Relaxed surfaces of Co2Sn3Te3 (R-3)

Miller indices refer to the conventional cell with roughly a = 12.9 Å, c = 15.7 Å. A slab's termination, or an adsorbate's site, needn't be the most stable one. Unless it was free, the lattice is the bulk crystal's, which may come from another functional.

A (10-11) slab (8 Co, 12 Sn and 12 Te atoms), relaxed in r2SCAN+rVV10:
32
Lattice="9.0947 0 0 -0.009 9.0947 0 0 0 23.3587" pbc="T T F"
Te 7.853 5.969 7.212
Sn 8.012 3.066 7.401
Te 4.64 7.637 8.357
Te 1.416 0.025 8.582
Sn 4.618 1.536 8.788
Sn 7.691 0.001 9.169
Co 2.289 2.201 9.382
Co 6.803 6.818 9.437
Co 2.456 6.955 9.38
Co 6.863 2.287 9.58
Sn 0.106 6.13 9.786
Sn 3.11 4.558 9.924
Te 0.104 3.144 10.155
Te 5.997 4.573 10.316
Sn 2.908 1.512 11.645
Te 3.092 7.675 11.607
Sn 6.141 7.547 11.714
Te 5.957 1.384 11.752
Te 3.053 4.486 13.043
Te 8.946 5.914 13.204
Sn 5.939 4.5 13.435
Sn 8.944 2.929 13.572
Co 2.186 6.772 13.779
Co 2.247 2.241 13.922
Co 6.594 2.104 13.979
Co 6.761 6.857 13.977
Sn 1.359 9.058 14.19
Sn 4.432 7.522 14.57
Te 7.634 9.033 14.776
Te 4.41 1.422 15.001
Sn 1.037 5.993 15.958
Te 1.197 3.09 16.147

A (10-11) slab with H added as an adsorbate (8 Co, 1 H, 12 Sn and 12 Te atoms), relaxed in r2SCAN+rVV10 with the first 18 atoms held:
33
Lattice="9.0947 0 0 -0.009 9.0947 0 0 0 23.3587" pbc="T T F"
Te 7.853 5.969 5.962
Sn 8.012 3.066 6.151
Te 4.64 7.637 7.107
Te 1.416 0.025 7.332
Sn 4.618 1.536 7.538
Sn 7.691 0.001 7.919
Co 2.289 2.201 8.132
Co 2.456 6.955 8.13
Co 6.803 6.818 8.187
Co 6.863 2.287 8.33
Sn 0.106 6.13 8.536
Sn 3.11 4.558 8.674
Te 0.104 3.144 8.905
Te 5.997 4.573 9.066
Sn 2.908 1.512 10.395
Te 3.092 7.675 10.357
Te 5.957 1.384 10.502
Sn 6.141 7.547 10.464
Te 3.042 4.488 11.779
Te 8.931 5.917 11.993
Sn 5.928 4.516 12.229
Sn 8.928 2.929 12.395
Co 2.181 6.784 12.512
Co 2.236 2.251 12.679
Co 6.749 6.881 12.729
Co 6.604 2.17 12.779
Sn 1.347 9.067 12.945
Sn 4.425 7.594 13.305
Te 7.618 9.045 13.556
Te 4.39 1.408 13.828
H 6.93 2.823 14.062
Sn 1.122 5.986 14.725
Te 1.32 3.115 14.937

A (10-11) slab with H added as an adsorbate (8 Co, 1 H, 12 Sn and 12 Te atoms), relaxed in r2SCAN+rVV10 with the first 18 atoms held:
33
Lattice="9.0947 0 0 -0.009 9.0947 0 0 0 23.3587" pbc="T T F"
Te 7.853 5.969 5.962
Sn 8.012 3.066 6.151
Te 4.64 7.637 7.107
Te 1.416 0.025 7.332
Sn 4.618 1.536 7.538
Sn 7.691 0.001 7.919
Co 2.289 2.201 8.132
Co 2.456 6.955 8.13
Co 6.803 6.818 8.187
Co 6.863 2.287 8.33
Sn 0.106 6.13 8.536
Sn 3.11 4.558 8.674
Te 0.104 3.144 8.905
Te 5.997 4.573 9.066
Sn 2.908 1.512 10.395
Te 3.092 7.675 10.357
Te 5.957 1.384 10.502
Sn 6.141 7.547 10.464
Te 3.081 4.479 11.779
Te 8.95 5.934 11.937
Sn 8.958 2.919 12.245
Sn 5.963 4.501 12.196
Co 2.222 6.781 12.553
Co 6.621 2.108 12.725
Co 2.243 2.257 12.688
Co 6.779 6.86 12.723
Sn 1.375 9.063 12.944
Sn 4.483 7.589 13.29
Te 7.658 9.044 13.523
Te 4.433 1.424 13.762
Sn 1.266 5.81 14.577
Te 1.209 3.055 14.933
H 0.195 6.454 15.78

A (10-11) slab (8 Co, 12 Sn and 12 Te atoms), relaxed in HSE06+D4 with the first 18 atoms held:
32
Lattice="9.0947 0 0 -0.009 9.0947 0 0 0 23.3587" pbc="T T F"
Te 7.853 5.969 5.962
Sn 8.012 3.066 6.151
Te 4.64 7.637 7.107
Te 1.416 0.025 7.332
Sn 4.618 1.536 7.538
Sn 7.691 0.001 7.919
Co 2.289 2.201 8.132
Co 2.456 6.955 8.13
Co 6.803 6.818 8.187
Co 6.863 2.287 8.33
Sn 0.106 6.13 8.536
Sn 3.11 4.558 8.674
Te 0.104 3.144 8.905
Te 5.997 4.573 9.066
Sn 2.908 1.512 10.395
Te 3.092 7.675 10.357
Te 5.957 1.384 10.502
Sn 6.141 7.547 10.464
Te 3.023 4.478 11.737
Te 8.925 5.9 11.879
Sn 5.898 4.495 12.068
Sn 8.934 2.944 12.239
Co 2.151 6.751 12.471
Co 2.212 2.239 12.617
Co 6.575 2.123 12.719
Co 6.74 6.831 12.704
Sn 1.32 9.047 12.869
Sn 4.387 7.516 13.256
Te 7.636 9.019 13.467
Te 4.369 1.366 13.678
Sn 0.918 5.982 14.633
Te 1.146 3.083 14.806

A (10-11) slab with H added as an adsorbate (8 Co, 1 H, 12 Sn and 12 Te atoms), relaxed in HSE06+D4 with the first 18 atoms held:
33
Lattice="9.0947 0 0 -0.009 9.0947 0 0 0 23.3587" pbc="T T F"
Te 7.853 5.969 5.962
Sn 8.012 3.066 6.151
Te 4.64 7.637 7.107
Te 1.416 0.025 7.332
Sn 4.618 1.536 7.538
Sn 7.691 0.001 7.919
Co 2.289 2.201 8.132
Co 2.456 6.955 8.13
Co 6.803 6.818 8.187
Co 6.863 2.287 8.33
Sn 0.106 6.13 8.536
Sn 3.11 4.558 8.674
Te 0.104 3.144 8.905
Te 5.997 4.573 9.066
Sn 2.908 1.512 10.395
Te 3.092 7.675 10.357
Te 5.957 1.384 10.502
Sn 6.141 7.547 10.464
Te 3.018 4.492 11.731
Te 8.908 5.902 11.905
Sn 5.89 4.505 12.158
Sn 8.891 2.935 12.347
Co 2.137 6.771 12.455
Co 2.192 2.255 12.623
Co 6.733 6.857 12.707
Co 6.573 2.182 12.755
Sn 1.288 9.065 12.871
Sn 4.391 7.587 13.234
Te 7.614 9.043 13.496
Te 4.343 1.355 13.711
H 6.873 2.809 14.043
Sn 1.073 5.918 14.628
Te 1.294 3.081 14.872
